Relaxed structures from a DFT study of N2O adsorbed on Ir(111) precovered with 2.9 CH2CHCH2 per nm²

They can include metastable forms and reference structures, such as a clean host or a free molecule. Learned potentials proposed many of the starting structures, and made any amorphous part.

A slab (C9H15Ir96), relaxed in rev-vdW-DF2 with the first 64 atoms held:
120
Lattice="10.9144 0 0 -5.4572 9.4522 0 0 0 30" pbc="T T F"
Ir 1.364 0.788 6
Ir 4.093 0.788 6
Ir 6.822 0.788 6
Ir 9.55 0.788 6
Ir 0 3.151 6
Ir 2.729 3.151 6
Ir 5.457 3.151 6
Ir 8.186 3.151 6
Ir -1.364 5.514 6
Ir 1.364 5.514 6
Ir 4.093 5.514 6
Ir 6.822 5.514 6
Ir -2.729 7.877 6
Ir 0 7.877 6
Ir 2.729 7.877 6
Ir 5.457 7.877 6
Ir 0 0 8.228
Ir 2.729 0 8.228
Ir 5.457 0 8.228
Ir 8.186 0 8.228
Ir -1.364 2.363 8.228
Ir 1.364 2.363 8.228
Ir 4.093 2.363 8.228
Ir 6.822 2.363 8.228
Ir -2.729 4.726 8.228
Ir 0 4.726 8.228
Ir 2.729 4.726 8.228
Ir 5.457 4.726 8.228
Ir -4.093 7.089 8.228
Ir -1.364 7.089 8.228
Ir 1.364 7.089 8.228
Ir 4.093 7.089 8.228
Ir 0 1.575 10.456
Ir 2.729 1.575 10.456
Ir 5.457 1.575 10.456
Ir 8.186 1.575 10.456
Ir -1.364 3.938 10.456
Ir 1.364 3.938 10.456
Ir 4.093 3.938 10.456
Ir 6.822 3.938 10.456
Ir -2.729 6.301 10.456
Ir 0 6.301 10.456
Ir 2.729 6.301 10.456
Ir 5.457 6.301 10.456
Ir -4.093 8.665 10.456
Ir -1.364 8.665 10.456
Ir 1.364 8.665 10.456
Ir 4.093 8.665 10.456
Ir 1.364 0.788 12.684
Ir 4.093 0.788 12.684
Ir 6.822 0.788 12.684
Ir 9.55 0.788 12.684
Ir 0 3.151 12.684
Ir 2.729 3.151 12.684
Ir 5.457 3.151 12.684
Ir 8.186 3.151 12.684
Ir -1.364 5.514 12.684
Ir 1.364 5.514 12.684
Ir 4.093 5.514 12.684
Ir 6.822 5.514 12.684
Ir -2.729 7.877 12.684
Ir 0 7.877 12.684
Ir 2.729 7.877 12.684
Ir 5.457 7.877 12.684
Ir 2.738 0.006 14.917
Ir -1.358 2.372 14.894
Ir 1.375 2.353 14.909
Ir 4.09 2.354 14.894
Ir 6.82 2.369 14.907
Ir -2.72 4.715 14.918
Ir -0.005 4.721 14.91
Ir 2.737 4.733 14.911
Ir 5.475 4.709 14.916
Ir -4.086 7.088 14.876
Ir -1.355 7.109 14.918
Ir 1.377 7.08 14.892
Ir 4.091 7.088 14.918
Ir 0.002 9.438 14.907
Ir 5.44 9.442 14.917
Ir 2.744 9.451 14.904
Ir 5.481 1.58 17.044
Ir 8.199 1.552 17.043
Ir -4.101 8.636 17.047
Ir 1.363 8.666 17.046
Ir 0.005 1.581 17.058
Ir 1.377 3.934 17.07
Ir 4.092 3.925 17.056
Ir -2.732 6.329 17.051
Ir 0.02 6.287 17.056
Ir 5.502 6.286 17.051
Ir 2.714 1.58 17.173
Ir -1.335 3.946 17.174
Ir 2.739 6.277 17.169
Ir 6.819 3.931 17.302
Ir -1.346 8.643 17.295
Ir 4.113 8.666 17.289
C 4.062 0.306 19.292
C 2.92 1.234 19.267
C 7.797 3.43 19.293
C -1.736 3.944 19.267
C 2.943 6.618 19.265
C 3.185 8.07 19.294
C 6.625 4.233 19.431
C -1.486 8.342 19.428
C 4.466 8.683 19.421
H 5.045 0.765 19.466
H 7.692 2.352 19.479
H 2.304 8.7 19.482
H 1.988 0.794 19.65
H 3.786 6.026 19.647
H 3.13 2.2 19.747
H -1.012 3.274 19.75
H -1.642 4.969 19.651
H 6.749 5.285 19.704
H 2.001 6.322 19.744
H -2.452 7.911 19.709
H 5.316 8.049 19.694
H 9.981 0.255 19.801
H 5.711 3.769 19.814
H -0.618 7.795 19.808

A slab (C9H15Ir96), relaxed in rev-vdW-DF2 with the first 64 atoms held:
120
Lattice="10.9144 0 0 -5.4572 9.4522 0 0 0 30" pbc="T T F"
Ir 1.364 0.788 6
Ir 4.093 0.788 6
Ir 6.822 0.788 6
Ir 9.55 0.788 6
Ir 0 3.151 6
Ir 2.729 3.151 6
Ir 5.457 3.151 6
Ir 8.186 3.151 6
Ir -1.364 5.514 6
Ir 1.364 5.514 6
Ir 4.093 5.514 6
Ir 6.822 5.514 6
Ir -2.729 7.877 6
Ir 0 7.877 6
Ir 2.729 7.877 6
Ir 5.457 7.877 6
Ir 0 0 8.228
Ir 2.729 0 8.228
Ir 5.457 0 8.228
Ir 8.186 0 8.228
Ir -1.364 2.363 8.228
Ir 1.364 2.363 8.228
Ir 4.093 2.363 8.228
Ir 6.822 2.363 8.228
Ir -2.729 4.726 8.228
Ir 0 4.726 8.228
Ir 2.729 4.726 8.228
Ir 5.457 4.726 8.228
Ir -4.093 7.089 8.228
Ir -1.364 7.089 8.228
Ir 1.364 7.089 8.228
Ir 4.093 7.089 8.228
Ir 0 1.575 10.456
Ir 2.729 1.575 10.456
Ir 5.457 1.575 10.456
Ir 8.186 1.575 10.456
Ir -1.364 3.938 10.456
Ir 1.364 3.938 10.456
Ir 4.093 3.938 10.456
Ir 6.822 3.938 10.456
Ir -2.729 6.301 10.456
Ir 0 6.301 10.456
Ir 2.729 6.301 10.456
Ir 5.457 6.301 10.456
Ir -4.093 8.665 10.456
Ir -1.364 8.665 10.456
Ir 1.364 8.665 10.456
Ir 4.093 8.665 10.456
Ir 1.364 0.788 12.684
Ir 4.093 0.788 12.684
Ir 6.822 0.788 12.684
Ir 9.55 0.788 12.684
Ir 0 3.151 12.684
Ir 2.729 3.151 12.684
Ir 5.457 3.151 12.684
Ir 8.186 3.151 12.684
Ir -1.364 5.514 12.684
Ir 1.364 5.514 12.684
Ir 4.093 5.514 12.684
Ir 6.822 5.514 12.684
Ir -2.729 7.877 12.684
Ir 0 7.877 12.684
Ir 2.729 7.877 12.684
Ir 5.457 7.877 12.684
Ir 2.738 0.003 14.92
Ir -1.352 2.379 14.914
Ir 1.382 2.353 14.914
Ir 4.079 2.351 14.896
Ir 6.827 2.352 14.888
Ir -2.708 4.736 14.909
Ir -0.012 4.723 14.913
Ir 2.732 4.731 14.902
Ir 5.467 4.724 14.882
Ir -4.077 7.088 14.897
Ir -1.364 7.087 14.925
Ir 1.379 7.084 14.894
Ir 4.096 7.097 14.92
Ir -0.005 9.434 14.906
Ir 2.747 9.441 14.897
Ir 5.45 9.437 14.923
Ir 5.498 1.592 17.044
Ir 4.114 3.946 17.049
Ir 6.799 3.916 17.047
Ir -4.095 8.638 17.048
Ir 0.009 1.564 17.051
Ir 8.188 1.575 17.052
Ir 1.387 3.955 17.056
Ir 0.04 6.313 17.051
Ir 5.498 6.266 17.054
Ir 1.357 8.68 17.053
Ir -2.716 6.301 17.171
Ir 2.749 6.278 17.171
Ir -1.353 8.658 17.175
Ir 2.733 1.595 17.282
Ir -1.338 3.906 17.29
Ir 4.109 8.669 17.283
C 3.658 1.073 19.277
C -2.211 4.437 19.286
C -2.475 5.888 19.254
C 2.932 6.629 19.265
C 3.177 8.081 19.291
C -1.546 9.072 19.258
C 2.363 1.655 19.413
C -0.912 3.866 19.414
C 4.46 8.688 19.418
H 4.525 1.721 19.468
H 7.842 3.788 19.492
H 2.302 8.719 19.479
H -1.628 6.474 19.633
H 1.531 1.004 19.699
H -0.074 4.52 19.676
H 3.77 6.036 19.656
H 1.983 6.345 19.741
H 5.309 8.054 19.694
H -2.392 8.496 19.656
H 9.971 0.259 19.797
H 2.284 2.684 19.774
H -0.822 2.842 19.786
H -3.412 6.167 19.756
H -0.604 8.791 19.751

A slab (C9H15Ir96), relaxed in rev-vdW-DF2 with the first 64 atoms held:
120
Lattice="10.9144 0 0 -5.4572 9.4522 0 0 0 30" pbc="T T F"
Ir 1.364 0.788 6
Ir 4.093 0.788 6
Ir 6.822 0.788 6
Ir 9.55 0.788 6
Ir 0 3.151 6
Ir 2.729 3.151 6
Ir 5.457 3.151 6
Ir 8.186 3.151 6
Ir -1.364 5.514 6
Ir 1.364 5.514 6
Ir 4.093 5.514 6
Ir 6.822 5.514 6
Ir -2.729 7.877 6
Ir 0 7.877 6
Ir 2.729 7.877 6
Ir 5.457 7.877 6
Ir 0 0 8.228
Ir 2.729 0 8.228
Ir 5.457 0 8.228
Ir 8.186 0 8.228
Ir -1.364 2.363 8.228
Ir 1.364 2.363 8.228
Ir 4.093 2.363 8.228
Ir 6.822 2.363 8.228
Ir -2.729 4.726 8.228
Ir 0 4.726 8.228
Ir 2.729 4.726 8.228
Ir 5.457 4.726 8.228
Ir -4.093 7.089 8.228
Ir -1.364 7.089 8.228
Ir 1.364 7.089 8.228
Ir 4.093 7.089 8.228
Ir 0 1.575 10.456
Ir 2.729 1.575 10.456
Ir 5.457 1.575 10.456
Ir 8.186 1.575 10.456
Ir -1.364 3.938 10.456
Ir 1.364 3.938 10.456
Ir 4.093 3.938 10.456
Ir 6.822 3.938 10.456
Ir -2.729 6.301 10.456
Ir 0 6.301 10.456
Ir 2.729 6.301 10.456
Ir 5.457 6.301 10.456
Ir -4.093 8.665 10.456
Ir -1.364 8.665 10.456
Ir 1.364 8.665 10.456
Ir 4.093 8.665 10.456
Ir 1.364 0.788 12.684
Ir 4.093 0.788 12.684
Ir 6.822 0.788 12.684
Ir 9.55 0.788 12.684
Ir 0 3.151 12.684
Ir 2.729 3.151 12.684
Ir 5.457 3.151 12.684
Ir 8.186 3.151 12.684
Ir -1.364 5.514 12.684
Ir 1.364 5.514 12.684
Ir 4.093 5.514 12.684
Ir 6.822 5.514 12.684
Ir -2.729 7.877 12.684
Ir 0 7.877 12.684
Ir 2.729 7.877 12.684
Ir 5.457 7.877 12.684
Ir 2.746 0.002 14.919
Ir 8.193 0.006 14.906
Ir -1.361 2.371 14.918
Ir 1.386 2.356 14.915
Ir 4.09 2.356 14.9
Ir 6.833 2.356 14.903
Ir -2.712 4.723 14.896
Ir -0.011 4.712 14.923
Ir 2.739 4.731 14.899
Ir 5.466 4.735 14.912
Ir -1.359 7.095 14.909
Ir 1.379 7.085 14.906
Ir 4.092 7.078 14.91
Ir 6.808 7.074 14.915
Ir -5.445 9.446 14.878
Ir -0.007 9.443 14.896
Ir 0.036 1.546 17.049
Ir 5.494 1.585 17.046
Ir 4.098 3.92 17.048
Ir 6.818 3.945 17.043
Ir 4.108 8.695 17.045
Ir 1.387 3.943 17.054
Ir -2.705 6.309 17.053
Ir 0.018 6.308 17.064
Ir -4.109 8.655 17.053
Ir 1.374 8.669 17.062
Ir 8.204 1.552 17.174
Ir 2.722 6.292 17.169
Ir -1.35 8.641 17.174
Ir 2.739 1.582 17.308
Ir -1.346 3.949 17.278
Ir 5.48 6.304 17.312
C 3.68 0.995 19.295
C 8.41 1.911 19.265
C 8.661 3.364 19.293
C 3.129 6.303 19.266
C 4.521 6.791 19.3
C -1.529 8.994 19.269
C 2.398 1.604 19.438
C -0.967 3.963 19.411
C 5.669 5.956 19.435
H 4.559 1.63 19.476
H 7.791 4.003 19.492
H 4.652 7.862 19.501
H 1.55 0.971 19.717
H 9.25 1.319 19.654
H 7.466 1.626 19.749
H -0.12 3.323 19.675
H 5.513 4.903 19.692
H 3.015 5.284 19.661
H 2.416 6.993 19.735
H -2.369 8.402 19.66
H -0.582 8.708 19.744
H 2.348 2.628 19.819
H -0.894 4.989 19.783
H 6.593 6.391 19.828

A slab (C9H15Ir96), relaxed in rev-vdW-DF2 with the first 64 atoms held:
120
Lattice="10.9144 0 0 -5.4572 9.4522 0 0 0 30" pbc="T T F"
Ir 1.364 0.788 6
Ir 4.093 0.788 6
Ir 6.822 0.788 6
Ir 9.55 0.788 6
Ir 0 3.151 6
Ir 2.729 3.151 6
Ir 5.457 3.151 6
Ir 8.186 3.151 6
Ir -1.364 5.514 6
Ir 1.364 5.514 6
Ir 4.093 5.514 6
Ir 6.822 5.514 6
Ir -2.729 7.877 6
Ir 0 7.877 6
Ir 2.729 7.877 6
Ir 5.457 7.877 6
Ir 0 0 8.228
Ir 2.729 0 8.228
Ir 5.457 0 8.228
Ir 8.186 0 8.228
Ir -1.364 2.363 8.228
Ir 1.364 2.363 8.228
Ir 4.093 2.363 8.228
Ir 6.822 2.363 8.228
Ir -2.729 4.726 8.228
Ir 0 4.726 8.228
Ir 2.729 4.726 8.228
Ir 5.457 4.726 8.228
Ir -4.093 7.089 8.228
Ir -1.364 7.089 8.228
Ir 1.364 7.089 8.228
Ir 4.093 7.089 8.228
Ir 0 1.575 10.456
Ir 2.729 1.575 10.456
Ir 5.457 1.575 10.456
Ir 8.186 1.575 10.456
Ir -1.364 3.938 10.456
Ir 1.364 3.938 10.456
Ir 4.093 3.938 10.456
Ir 6.822 3.938 10.456
Ir -2.729 6.301 10.456
Ir 0 6.301 10.456
Ir 2.729 6.301 10.456
Ir 5.457 6.301 10.456
Ir -4.093 8.665 10.456
Ir -1.364 8.665 10.456
Ir 1.364 8.665 10.456
Ir 4.093 8.665 10.456
Ir 1.364 0.788 12.684
Ir 4.093 0.788 12.684
Ir 6.822 0.788 12.684
Ir 9.55 0.788 12.684
Ir 0 3.151 12.684
Ir 2.729 3.151 12.684
Ir 5.457 3.151 12.684
Ir 8.186 3.151 12.684
Ir -1.364 5.514 12.684
Ir 1.364 5.514 12.684
Ir 4.093 5.514 12.684
Ir 6.822 5.514 12.684
Ir -2.729 7.877 12.684
Ir 0 7.877 12.684
Ir 2.729 7.877 12.684
Ir 5.457 7.877 12.684
Ir 2.74 0.011 14.917
Ir -1.355 2.373 14.902
Ir 1.382 2.353 14.918
Ir 4.086 2.355 14.901
Ir 6.827 2.366 14.901
Ir -2.718 4.713 14.918
Ir -0.01 4.713 14.922
Ir 2.734 4.742 14.923
Ir 5.465 4.719 14.899
Ir -4.088 7.087 14.874
Ir -1.358 7.094 14.897
Ir 1.375 7.078 14.898
Ir 4.085 7.085 14.919
Ir 0.001 9.445 14.904
Ir 2.74 9.445 14.902
Ir 5.456 9.446 14.901
Ir 8.201 1.543 17.044
Ir 5.492 1.587 17.045
Ir -2.729 6.332 17.047
Ir -4.106 8.638 17.045
Ir 0.005 1.559 17.057
Ir 1.376 3.935 17.058
Ir 4.112 3.931 17.053
Ir 0 6.302 17.052
Ir 5.503 6.284 17.052
Ir 1.346 8.673 17.052
Ir 6.816 3.948 17.186
Ir -1.36 8.64 17.183
Ir 4.123 8.66 17.169
Ir 2.729 1.582 17.287
Ir -1.339 3.933 17.281
Ir 2.731 6.285 17.275
C 3.65 0.999 19.293
C 8.609 3.422 19.294
C 7.23 3.94 19.274
C 2.776 7.389 19.289
C 3.918 8.319 19.264
C -1.559 8.998 19.273
C 2.367 1.607 19.421
C -1.132 4.221 19.418
C 2.88 5.973 19.413
H 4.526 1.635 19.481
H 8.717 2.345 19.476
H 1.79 7.837 19.477
H 1.515 0.976 19.693
H 7.144 4.966 19.658
H -1.245 5.275 19.692
H 3.849 5.545 19.689
H 4.847 7.879 19.651
H -2.4 8.406 19.661
H 3.699 9.28 19.747
H 2.314 2.633 19.796
H 6.513 3.267 19.764
H -0.219 3.748 19.789
H 2.014 5.42 19.787
H -0.616 8.718 19.763

A slab (C9H15Ir96N2O), relaxed in rev-vdW-DF2 with the first 64 atoms held:
123
Lattice="10.9144 0 0 -5.4572 9.4522 0 0 0 27.5" pbc="T T F"
Ir 1.364 0.788 6
Ir 4.093 0.788 6
Ir 6.822 0.788 6
Ir 9.55 0.788 6
Ir 0 3.151 6
Ir 2.729 3.151 6
Ir 5.457 3.151 6
Ir 8.186 3.151 6
Ir -1.364 5.514 6
Ir 1.364 5.514 6
Ir 4.093 5.514 6
Ir 6.822 5.514 6
Ir -2.729 7.877 6
Ir 0 7.877 6
Ir 2.729 7.877 6
Ir 5.457 7.877 6
Ir 0 0 8.228
Ir 2.729 0 8.228
Ir 5.457 0 8.228
Ir 8.186 0 8.228
Ir -1.364 2.363 8.228
Ir 1.364 2.363 8.228
Ir 4.093 2.363 8.228
Ir 6.822 2.363 8.228
Ir -2.729 4.726 8.228
Ir 0 4.726 8.228
Ir 2.729 4.726 8.228
Ir 5.457 4.726 8.228
Ir -4.093 7.089 8.228
Ir -1.364 7.089 8.228
Ir 1.364 7.089 8.228
Ir 4.093 7.089 8.228
Ir 0 1.575 10.456
Ir 2.729 1.575 10.456
Ir 5.457 1.575 10.456
Ir 8.186 1.575 10.456
Ir -1.364 3.938 10.456
Ir 1.364 3.938 10.456
Ir 4.093 3.938 10.456
Ir 6.822 3.938 10.456
Ir -2.729 6.301 10.456
Ir 0 6.301 10.456
Ir 2.729 6.301 10.456
Ir 5.457 6.301 10.456
Ir -4.093 8.665 10.456
Ir -1.364 8.665 10.456
Ir 1.364 8.665 10.456
Ir 4.093 8.665 10.456
Ir 1.364 0.788 12.684
Ir 4.093 0.788 12.684
Ir 6.822 0.788 12.684
Ir 9.55 0.788 12.684
Ir 0 3.151 12.684
Ir 2.729 3.151 12.684
Ir 5.457 3.151 12.684
Ir 8.186 3.151 12.684
Ir -1.364 5.514 12.684
Ir 1.364 5.514 12.684
Ir 4.093 5.514 12.684
Ir 6.822 5.514 12.684
Ir -2.729 7.877 12.684
Ir 0 7.877 12.684
Ir 2.729 7.877 12.684
Ir 5.457 7.877 12.684
Ir 2.733 0.007 14.929
Ir 8.182 0 14.919
Ir 1.378 2.37 14.911
Ir 4.099 2.375 14.946
Ir 6.828 2.36 14.881
Ir 9.547 2.358 14.929
Ir -2.717 4.719 14.875
Ir 0.013 4.72 14.917
Ir 2.727 4.71 14.913
Ir 5.452 4.722 14.92
Ir -1.353 7.08 14.886
Ir 1.372 7.088 14.944
Ir 4.087 7.071 14.89
Ir 6.807 7.082 14.934
Ir -5.447 9.443 14.899
Ir 0.011 9.449 14.881
Ir -0.004 1.539 17.036
Ir 5.472 1.562 17.045
Ir 6.879 3.926 17.041
Ir -2.72 6.282 17.035
Ir -1.332 8.631 17.038
Ir 4.116 8.639 17.046
Ir 1.363 3.892 17.138
Ir 2.721 6.288 17.056
Ir -4.091 8.649 17.132
Ir 2.743 1.524 17.178
Ir 8.219 1.58 17.197
Ir 4.126 3.902 17.192
Ir -1.356 3.954 17.186
Ir -0.028 6.312 17.151
Ir 5.481 6.289 17.161
Ir 1.385 8.631 17.176
N 2.682 1.207 19.157
C 0.757 3.728 19.178
C -0.568 4.407 19.171
C -0.431 5.892 19.202
O -3.981 8.746 19.193
C 6.981 0.759 19.283
C 8.198 1.513 19.347
C 4.309 3.873 19.337
C 4.228 5.3 19.291
C 5.374 6.18 19.296
C 1.435 8.773 19.315
H 6.031 1.31 19.384
H 3.233 5.76 19.416
H 0.712 2.678 19.5
H 5.284 3.476 19.644
H -1.332 6.418 19.55
H 9.08 0.981 19.721
H 8.102 2.534 19.727
H 3.464 3.306 19.733
H 6.301 5.734 19.678
H 5.206 7.191 19.679
H 2.321 8.261 19.712
H 0.491 8.385 19.707
N 2.143 0.317 19.785
H -1.343 3.979 19.83
H 1.523 4.261 19.769
H 0.452 6.232 19.767

A slab (C9H15Ir96N2O), relaxed in rev-vdW-DF2 with the first 64 atoms held:
123
Lattice="10.9144 0 0 -5.4572 9.4522 0 0 0 27.5" pbc="T T F"
Ir 1.364 0.788 6
Ir 4.093 0.788 6
Ir 6.822 0.788 6
Ir 9.55 0.788 6
Ir 0 3.151 6
Ir 2.729 3.151 6
Ir 5.457 3.151 6
Ir 8.186 3.151 6
Ir -1.364 5.514 6
Ir 1.364 5.514 6
Ir 4.093 5.514 6
Ir 6.822 5.514 6
Ir -2.729 7.877 6
Ir 0 7.877 6
Ir 2.729 7.877 6
Ir 5.457 7.877 6
Ir 0 0 8.228
Ir 2.729 0 8.228
Ir 5.457 0 8.228
Ir 8.186 0 8.228
Ir -1.364 2.363 8.228
Ir 1.364 2.363 8.228
Ir 4.093 2.363 8.228
Ir 6.822 2.363 8.228
Ir -2.729 4.726 8.228
Ir 0 4.726 8.228
Ir 2.729 4.726 8.228
Ir 5.457 4.726 8.228
Ir -4.093 7.089 8.228
Ir -1.364 7.089 8.228
Ir 1.364 7.089 8.228
Ir 4.093 7.089 8.228
Ir 0 1.575 10.456
Ir 2.729 1.575 10.456
Ir 5.457 1.575 10.456
Ir 8.186 1.575 10.456
Ir -1.364 3.938 10.456
Ir 1.364 3.938 10.456
Ir 4.093 3.938 10.456
Ir 6.822 3.938 10.456
Ir -2.729 6.301 10.456
Ir 0 6.301 10.456
Ir 2.729 6.301 10.456
Ir 5.457 6.301 10.456
Ir -4.093 8.665 10.456
Ir -1.364 8.665 10.456
Ir 1.364 8.665 10.456
Ir 4.093 8.665 10.456
Ir 1.364 0.788 12.684
Ir 4.093 0.788 12.684
Ir 6.822 0.788 12.684
Ir 9.55 0.788 12.684
Ir 0 3.151 12.684
Ir 2.729 3.151 12.684
Ir 5.457 3.151 12.684
Ir 8.186 3.151 12.684
Ir -1.364 5.514 12.684
Ir 1.364 5.514 12.684
Ir 4.093 5.514 12.684
Ir 6.822 5.514 12.684
Ir -2.729 7.877 12.684
Ir 0 7.877 12.684
Ir 2.729 7.877 12.684
Ir 5.457 7.877 12.684
Ir 2.726 0.001 14.928
Ir -1.349 2.381 14.909
Ir 1.374 2.358 14.887
Ir 4.087 2.364 14.904
Ir 6.823 2.365 14.866
Ir -2.718 4.724 14.888
Ir -0.002 4.727 14.905
Ir 2.741 4.729 14.91
Ir 5.438 4.723 14.938
Ir -1.349 7.08 14.885
Ir 1.364 7.092 14.93
Ir 4.1 7.092 14.919
Ir 6.812 7.085 14.92
Ir 0.017 9.443 14.904
Ir 2.739 9.432 14.913
Ir 5.464 9.436 14.927
Ir 0.012 1.581 17.048
Ir 5.498 1.568 17.034
Ir 8.177 1.604 17.035
Ir 1.375 3.92 17.035
Ir 6.836 3.918 17.045
Ir -2.697 6.297 17.026
Ir -1.348 8.65 17.042
Ir 2.73 1.574 17.14
Ir 2.736 6.275 17.05
Ir -4.071 8.668 17.133
Ir -0.01 6.29 17.16
Ir 5.493 6.313 17.174
Ir 4.083 8.708 17.152
Ir -1.372 3.912 17.312
Ir 4.103 3.936 17.282
Ir 1.353 8.672 17.289
N 5.9 6.46 19.138
C 2.958 1.8 19.248
O -3.999 8.488 19.184
C 3.651 8.881 19.242
C 4.016 2.82 19.302
C -0.577 4.467 19.31
C -0.271 5.912 19.256
C 2.311 8.281 19.29
C -1.894 3.936 19.42
C 3.78 4.217 19.412
C 1.094 9.011 19.413
H 9.118 0.488 19.535
H 5.034 2.467 19.509
H 2.289 7.204 19.502
H 0.257 3.801 19.561
H 2.759 4.539 19.644
H 8.192 4.617 19.642
H -1.102 6.532 19.626
H 6.618 0.621 19.669
H 3.244 0.825 19.66
H 1.999 2.132 19.67
H 8.893 2.923 19.81
H 4.57 4.867 19.799
H 0.66 6.157 19.783
N 6.441 7.353 19.768
H 4.404 8.317 19.797
H 0.205 8.508 19.8

A slab (C9H15Ir96N2O), relaxed in rev-vdW-DF2 with the first 64 atoms held:
123
Lattice="10.9144 0 0 -5.4572 9.4522 0 0 0 27.5" pbc="T T F"
Ir 1.364 0.788 6
Ir 4.093 0.788 6
Ir 6.822 0.788 6
Ir 9.55 0.788 6
Ir 0 3.151 6
Ir 2.729 3.151 6
Ir 5.457 3.151 6
Ir 8.186 3.151 6
Ir -1.364 5.514 6
Ir 1.364 5.514 6
Ir 4.093 5.514 6
Ir 6.822 5.514 6
Ir -2.729 7.877 6
Ir 0 7.877 6
Ir 2.729 7.877 6
Ir 5.457 7.877 6
Ir 0 0 8.228
Ir 2.729 0 8.228
Ir 5.457 0 8.228
Ir 8.186 0 8.228
Ir -1.364 2.363 8.228
Ir 1.364 2.363 8.228
Ir 4.093 2.363 8.228
Ir 6.822 2.363 8.228
Ir -2.729 4.726 8.228
Ir 0 4.726 8.228
Ir 2.729 4.726 8.228
Ir 5.457 4.726 8.228
Ir -4.093 7.089 8.228
Ir -1.364 7.089 8.228
Ir 1.364 7.089 8.228
Ir 4.093 7.089 8.228
Ir 0 1.575 10.456
Ir 2.729 1.575 10.456
Ir 5.457 1.575 10.456
Ir 8.186 1.575 10.456
Ir -1.364 3.938 10.456
Ir 1.364 3.938 10.456
Ir 4.093 3.938 10.456
Ir 6.822 3.938 10.456
Ir -2.729 6.301 10.456
Ir 0 6.301 10.456
Ir 2.729 6.301 10.456
Ir 5.457 6.301 10.456
Ir -4.093 8.665 10.456
Ir -1.364 8.665 10.456
Ir 1.364 8.665 10.456
Ir 4.093 8.665 10.456
Ir 1.364 0.788 12.684
Ir 4.093 0.788 12.684
Ir 6.822 0.788 12.684
Ir 9.55 0.788 12.684
Ir 0 3.151 12.684
Ir 2.729 3.151 12.684
Ir 5.457 3.151 12.684
Ir 8.186 3.151 12.684
Ir -1.364 5.514 12.684
Ir 1.364 5.514 12.684
Ir 4.093 5.514 12.684
Ir 6.822 5.514 12.684
Ir -2.729 7.877 12.684
Ir 0 7.877 12.684
Ir 2.729 7.877 12.684
Ir 5.457 7.877 12.684
Ir 2.742 -0.001 14.939
Ir 1.369 2.349 14.914
Ir -1.348 2.356 14.912
Ir 4.092 2.374 14.934
Ir 6.832 2.358 14.874
Ir -2.721 4.717 14.88
Ir 0 4.731 14.936
Ir 2.723 4.709 14.893
Ir 5.449 4.723 14.912
Ir -1.357 7.082 14.88
Ir 1.37 7.082 14.933
Ir 4.094 7.084 14.889
Ir 6.807 7.081 14.943
Ir -5.442 9.449 14.921
Ir 0.012 9.448 14.881
Ir 2.724 9.448 14.93
Ir 5.501 1.567 17.043
Ir 6.84 3.913 17.028
Ir -2.711 6.275 17.038
Ir -1.33 8.641 17.044
Ir 4.104 8.625 17.041
Ir -0.014 1.542 17.128
Ir 1.366 3.912 17.059
Ir 2.739 6.276 17.056
Ir -4.075 8.642 17.138
Ir 2.745 1.544 17.177
Ir 8.185 1.592 17.177
Ir 4.097 3.896 17.18
Ir -1.391 3.951 17.155
Ir 0.011 6.262 17.179
Ir 5.486 6.284 17.175
Ir 1.403 8.673 17.191
N 2.695 1.234 19.153
C -0.644 1.315 19.162
C 8.967 2.028 19.167
C -1.767 3.509 19.205
O -3.847 8.691 19.18
C 4.193 3.95 19.328
C 4.254 5.382 19.3
C 5.462 6.161 19.319
C 0.007 6.424 19.32
C 0.096 7.861 19.272
C 1.315 8.618 19.337
H 10.201 0.254 19.448
H 3.302 5.928 19.409
H -0.851 8.421 19.372
H 8.267 4.054 19.574
H 6.664 0.189 19.709
H 5.102 3.44 19.668
H 3.276 3.493 19.71
H 6.357 5.636 19.673
H 0.876 5.904 19.741
H -0.947 6.04 19.692
H 5.389 7.18 19.708
H 2.187 8.094 19.746
N 2.23 0.308 19.785
H 8.179 1.618 19.821
H 0.15 1.802 19.75
H -0.864 3.82 19.756
